Relaxed surfaces of Sc2In2S (R-3m)

Miller indices refer to the conventional cell with roughly a = 3.5 Å, c = 31.8 Å. A slab's termination, or an adsorbate's site, needn't be the most stable one. Unless it was free, the lattice is the bulk crystal's, which may come from another functional.

A (10-14) slab (12 In, 6 S and 12 Sc atoms), relaxed in r2SCAN:
30
Lattice="3.526 0 0 0 11.249 0 0 0 30.1538" pbc="T T F"
S 0 8.994 7.7
Sc 1.763 7.201 7.801
In 0 4.728 7.919
Sc 1.763 10.679 8.385
In 0 1.976 8.511
Sc 0 8.375 10.317
In 1.763 5.881 10.552
S 1.763 10.096 10.805
In 1.763 3.106 11.133
Sc 0 0.595 11.213
In 0 6.981 13.125
Sc 1.763 9.51 13.242
S 0 0.019 13.673
Sc 1.763 1.809 14.036
In 0 4.418 14.318
In 1.763 7.937 15.835
Sc 0 10.545 16.118
S 1.763 1.086 16.481
Sc 0 2.845 16.912
In 1.763 5.373 17.029
Sc 1.763 0.51 18.941
In 0 9.249 19.021
S 0 2.258 19.348
In 0 6.473 19.601
Sc 1.763 3.979 19.836
In 1.763 10.378 21.642
Sc 0 1.675 21.769
In 1.763 7.626 22.235
Sc 0 5.153 22.353
S 1.763 3.361 22.454

A (10-17) slab (12 In, 6 S and 12 Sc atoms), relaxed in r2SCAN:
30
Lattice="3.526 0 0 -1.763 12.6779 0 0 0 28.4691" pbc="T T F"
S 0 7.555 7.648
In 0 11.873 7.64
Sc 1.763 9.389 7.932
Sc 1.763 5.785 8.07
In 0 3.406 8.711
In 0 0.782 9.823
Sc 0 7.438 10.33
S 1.763 9.221 10.436
Sc 0.001 11.017 10.5
In 1.763 5.032 11.008
In 1.763 2.688 12.575
Sc 0 0.12 12.93
Sc 1.762 9.144 12.958
S 0 10.96 13.004
In 0 6.619 13.38
In 0 4.343 15.089
S 0 0.002 15.465
Sc 1.764 1.818 15.511
Sc 0 10.842 15.539
In 1.763 8.274 15.894
In 1.763 5.93 17.461
S 1.763 1.741 18.033
Sc 1.762 12.622 17.97
Sc 0 3.524 18.139
In 0 10.18 18.647
In 0 7.556 19.758
Sc 1.763 5.177 20.399
Sc 1.763 1.573 20.537
S 0 3.407 20.821
In 1.763 11.767 20.829

A (0001) slab (2 In, 1 S and 2 Sc atoms), relaxed in r2SCAN:
5
Lattice="3.526 0 0 -1.763 3.0536 0 0 0 22.5655" pbc="T T F"
In 0 0 7.489
Sc 0 2.036 9.778
S 1.763 1.018 11.283
Sc 0 0 12.788
In 0 2.036 15.077

A (10-11) slab (10 In, 5 S and 10 Sc atoms), relaxed in r2SCAN with the first 11 atoms held:
25
Lattice="3.526 0 0 -1.763 10.5356 0 0 0 30.3691" pbc="T T F"
S 1.763 0.295 12.145
Sc 0 1.885 13.014
In 1.763 7.114 13.529
In 1.763 4.307 13.801
Sc 0 9.536 14.316
S 0 0.59 15.185
Sc 1.763 2.18 16.053
In 0 7.409 16.568
In 0 4.602 16.84
Sc 1.763 9.831 17.356
S 1.763 0.885 18.224
In 1.763 5.751 8.647
Sc 0 8.408 8.64
S 1.763 10.231 8.837
Sc 1.763 1.274 9.823
In 0 3.775 10.41
In 0 6.684 11.115
Sc 1.763 9.203 11.284
Sc 0 2.513 19.086
In 1.763 5.032 19.254
In 1.763 7.94 19.959
Sc 0 10.441 20.546
S 0 1.485 21.533
Sc 1.763 3.308 21.729
In 0 5.964 21.722
